Relaxed surfaces of BeSnIn2As2P2 (Fmm2)

Miller indices refer to the conventional cell with roughly a = 8.1 Å, b = 8.1 Å, c = 11.5 Å. A slab's termination, or an adsorbate's site, needn't be the most stable one. Unless it was free, the lattice is the bulk crystal's, which may come from another functional.

A (010) slab (6 As, 3 Be, 6 In, 6 P and 3 Sn atoms), relaxed in r2SCAN with the first 8 atoms held:
24
Lattice="7.1045 0 0 -2.446 6.6702 0 0 0 24.6179" pbc="T T F"
P 1.306 4.05 11.21
In -1.112 3.258 11.388
In 1.217 6.593 11.388
P 6.081 0.715 11.566
Be 7.098 0.004 13.408
As 2.19 0.676 13.408
Sn 2.395 3.289 13.408
As 4.778 4.382 13.408
P 6.183 0.643 7.167
P 1.507 3.909 7.341
In -0.781 3.093 7.732
In 1.486 6.338 7.732
As 2.442 1.062 9.325
Be 2.273 3.374 9.318
As 4.502 4.012 9.325
Sn -2.372 6.618 9.381
P 6.02 0.757 15.192
In -1.156 3.291 15.539
In 1.171 6.622 15.539
P 1.291 4.06 15.566
Be 2.642 3.116 16.919
Sn -2.09 6.422 16.998
As 2.505 0.994 17.735
As 4.588 3.976 17.735

A (010) slab (6 As, 3 Be, 6 In, 6 P and 3 Sn atoms), relaxed in r2SCAN:
24
Lattice="7.1045 0 0 -2.446 6.6702 0 0 0 26.4598" pbc="T T F"
P 1.739 2.801 7.592
In -0.774 2.596 7.95
As 2.384 0.734 8.528
Sn 6.977 0.062 9.145
As 4.483 4.074 9.139
Be 2.32 3.561 9.431
In 3.505 0.391 11.039
P 1.236 4.419 11.06
In -1.121 3.446 11.246
P 6.027 0.883 11.413
Be -0.085 0.255 13.23
As 2.114 1.03 13.23
Sn 2.332 3.658 13.23
As 4.762 4.628 13.23
P 6.027 0.883 15.047
In -1.121 3.446 15.213
In 3.505 0.391 15.421
P 1.236 4.419 15.399
Be 2.32 3.561 17.029
Sn 6.977 0.062 17.315
As 4.483 4.074 17.321
As 2.384 0.734 17.932
In -0.774 2.596 18.51
P 1.739 2.801 18.868

A (112) slab (10 As, 5 Be, 10 In, 10 P and 5 Sn atoms), relaxed in r2SCAN with the first 8 atoms held:
40
Lattice="5.7332 0 0 -0.0793 16.3454 0 0 0 22.8951" pbc="T T F"
As 1.283 0.11 11.256
Be 2.847 6.157 11.398
In 2.867 2.172 11.498
P 1.549 4.356 11.459
As 1.564 8.059 11.483
In 2.827 10.345 11.498
Sn 2.807 14.392 11.459
P 1.258 12.351 11.639
As 1.304 4.124 6.994
As 1.381 12.061 7.088
P 1.26 8.429 7.251
P 1.006 16.33 7.359
Sn 2.456 1.959 7.848
In 2.503 6.323 7.778
Be 2.359 10.198 7.828
In 2.473 14.283 7.764
As 4.099 10.335 9.22
In 0.039 12.366 9.324
Be -0.051 16.3 9.325
As 4.503 1.892 9.417
In 0.031 4.203 9.379
Sn 5.685 8.268 9.399
P 4.379 14.531 9.424
P 4.196 6.199 9.627
As 4.186 6.243 13.289
Sn 0.027 4.159 13.545
P 4.472 10.539 13.49
Be 0.008 12.35 13.469
In 0.016 8.319 13.605
As 4.418 14.216 13.558
In 0.077 0.167 13.653
P 4.202 2.156 13.651
Be 2.561 2.155 15.033
Sn 2.541 10.457 15.085
In 2.46 6.155 15.211
In 2.392 14.533 15.173
As 0.968 12.379 15.638
P 1.537 0.421 15.705
As 1.314 3.912 15.8
P 1.378 8.376 15.828

A (100) slab (6 As, 3 Be, 6 In, 6 P and 3 Sn atoms), relaxed in r2SCAN with the first 8 atoms held:
24
Lattice="7.0885 0 0 -2.4836 6.6392 0 0 0 24.736" pbc="T T F"
As 3.459 2.517 11.238
In -1.13 3.242 11.464
In 1.172 6.562 11.464
As -1.327 5.837 11.69
Be 7.082 0.004 13.498
P 0.024 2.225 13.498
Sn 2.368 3.274 13.498
P 2.53 5.837 13.498
As -1.42 5.901 7.095
As 3.242 2.668 7.282
In 3.362 0.201 7.848
In 5.595 3.42 7.848
Be 2.358 3.281 9.328
P 0.253 2.516 9.416
P 2.337 5.521 9.416
Sn -2.424 6.598 9.412
As -1.274 5.8 15.27
In -1.108 3.216 15.601
In 1.204 6.55 15.601
As 3.465 2.513 15.749
Be 2.027 3.511 17.131
Sn 6.847 0.168 17.17
P 0.139 2.58 17.761
P 2.238 5.605 17.761

A (001) slab (12 As, 6 Be, 12 In, 12 P and 6 Sn atoms), relaxed in r2SCAN with the first 24 atoms held:
48
Lattice="5.7332 0 0 -0.0793 11.4661 0 0 0 31.8137" pbc="T T F"
Be 2.847 2.867 11.579
Be 2.807 8.6 11.579
Sn 0 0 11.667
Sn -0.04 5.733 11.667
As 4.13 1.593 12.995
As 1.564 4.14 12.995
As 4.09 7.326 12.995
As 1.524 9.874 12.995
In 2.867 0 14.634
In -0.02 2.867 14.634
In 2.827 5.733 14.634
In -0.059 8.6 14.634
P 1.298 1.307 16.163
P 4.396 4.426 16.163
P 1.258 7.04 16.163
P 4.356 10.159 16.163
Be 0 0 17.404
Be -0.04 5.733 17.404
Sn 2.847 2.867 17.491
Sn 2.807 8.6 17.491
As 4.45 1.274 18.819
As 1.243 4.459 18.819
As 4.411 7.007 18.819
As 1.204 10.192 18.819
As 3.654 1.851 7.059
As 1.931 3.656 7.051
In 5.65 2.74 8.651
In 2.816 0.072 8.835
In 2.531 5.264 8.998
In 0.659 9.381 8.962
P 1.513 7.248 10.244
P 4.161 9.905 10.26
P 1.459 1.569 10.379
P 4.276 4.114 10.371
In 5.651 2.917 20.421
In 0.015 8.524 20.432
In 2.843 5.737 20.518
In 2.792 11.462 20.468
P 1.45 1.598 21.909
P 4.227 9.873 21.891
P 4.147 4.158 22.123
P 1.497 7.306 22.123
Be 3.129 2.36 22.944
Be 2.587 9.07 22.939
Sn -0.066 11.455 23.342
Sn 0.506 5.189 23.386
As 3.655 0.973 24.631
As 2.029 10.46 24.621

A (311) slab (10 As, 5 Be, 10 In, 10 P and 5 Sn atoms), relaxed in r2SCAN with the first 15 atoms held:
40
Lattice="7.0885 0 0 0.1811 10.7576 0 0 0 26.7608" pbc="T T F"
P 2.711 2.277 11.222
In 3.837 8.522 11.575
As 1.338 9.108 12.059
Sn 2.549 4.65 12.191
P 0.205 5.622 12.588
In 1.353 0.837 12.831
As 5.943 1.594 12.896
Be 0.175 7.677 13.428
P 5.194 8.424 13.733
In 6.139 3.91 14.086
As 3.641 4.496 14.57
Sn 4.852 0.039 14.702
P 2.508 1.01 15.099
In 3.837 6.983 15.341
As 1.338 7.74 15.406
P 2.257 4.191 7.464
As 1.213 10.709 7.691
Sn 4.223 2.771 7.768
In 3.72 10.731 8.144
P 0.297 6.902 8.463
Be 2.144 5.888 8.768
In 1.284 2.303 8.995
Sn 0.367 9.129 9.62
As 5.97 3.036 9.664
P 5.126 10.205 10.134
In 6.214 5.57 10.254
As 3.66 6.207 10.387
Be 4.797 1.531 10.963
Be 2.52 3.04 16.05
P 0.426 3.801 16.325
In 1.575 10.026 16.683
As 6.081 10.645 17.12
Sn 0.423 6.24 17.257
In 5.666 2.495 17.494
P 5.148 7.034 17.58
Be 4.665 9.042 17.954
As 3.292 2.96 18.266
In 3.455 5.49 18.642
P 2.766 9.298 18.802
As 1.723 7.297 19.423

A (131) slab (10 As, 5 Be, 10 In, 10 P and 5 Sn atoms), relaxed in r2SCAN with the first 15 atoms held:
40
Lattice="7.1045 0 0 -0.1167 10.7901 0 0 0 26.6524" pbc="T T F"
P 1.306 7.603 11.246
In 5.993 6.802 11.378
As 0.119 0.903 11.581
Sn 4.724 10.68 11.99
P 6.081 4.377 12.165
In 3.663 3.71 12.626
As 4.519 8.257 12.969
Be 2.323 7.634 13.22
P 3.752 1.418 13.744
In 1.334 0.617 13.875
As 2.448 5.508 14.079
Sn 0.066 4.495 14.488
P 1.306 8.982 14.662
In 5.993 8.315 15.124
As 6.965 2.072 15.466
P 0.91 7.001 7.373
As -0.013 9.155 7.761
In 6.289 5.297 8.078
P 6.384 2.869 8.565
Be 5.108 9.077 8.772
As 4.604 6.979 9.075
In 4.079 2.267 9.18
Sn 2.198 6.151 9.455
P 3.713 10.538 9.646
In 1.173 9.849 9.995
As 2.182 3.635 10.357
Be 7.065 3.021 10.666
Be 4.743 1.433 15.66
P 6.07 6.017 16.211
In 3.582 5.371 16.471
As 4.614 10.055 16.521
P 3.722 2.869 16.997
Sn 2.243 8.983 17.039
In 1.393 2.163 17.734
Be 0.364 5.735 17.804
As 2.294 6.724 18.309
In 6.096 10.611 18.531
Sn 5.452 2.574 18.805
P 1.436 10.595 18.836
As 0.303 4.105 19.322

A (100) slab (12 As, 6 Be, 12 In, 12 P and 6 Sn atoms), relaxed in r2SCAN:
48
Lattice="8.0799 0 0 0 11.6491 0 0 0 26.5439" pbc="T T F"
P 1.821 1.347 6.992
P 6.259 1.347 6.992
Sn 4.04 0.414 7.54
Be 0 0.347 7.587
As 4.04 4.447 8.811
As 0 10.177 8.934
In 1.946 2.891 9.13
In 6.134 2.891 9.13
As 0 4.575 9.168
As 4.04 10.191 9.411
In 1.98 8.7 9.647
In 6.1 8.7 9.647
P 2.207 1.198 11.147
P 5.873 1.198 11.147
Sn 4.04 5.521 11.135
Be 0 5.594 11.144
P 1.835 6.873 11.302
P 6.245 6.873 11.302
Sn 0 11.552 11.289
Be 4.04 11.602 11.3
As 0 4.299 13.044
As 4.04 10.147 13.064
In 2.032 2.659 13.216
In 6.048 2.659 13.216
In 2.032 8.483 13.328
In 6.048 8.483 13.328
As 4.04 4.322 13.48
As 0 10.124 13.5
P 1.835 1.048 15.242
P 6.245 1.048 15.242
Be 4.04 5.778 15.243
Sn 0 5.728 15.255
P 2.207 7.023 15.396
P 5.873 7.023 15.396
Sn 4.04 11.346 15.409
Be 0 11.419 15.4
In 1.98 2.876 16.897
In 6.1 2.876 16.897
As 4.04 4.367 17.133
In 1.946 8.716 17.414
In 6.134 8.716 17.414
As 0 10.399 17.376
As 0 4.353 17.61
As 4.04 10.272 17.733
Be 0 6.171 18.956
Sn 4.04 6.238 19.003
P 1.821 7.172 19.552
P 6.259 7.172 19.552
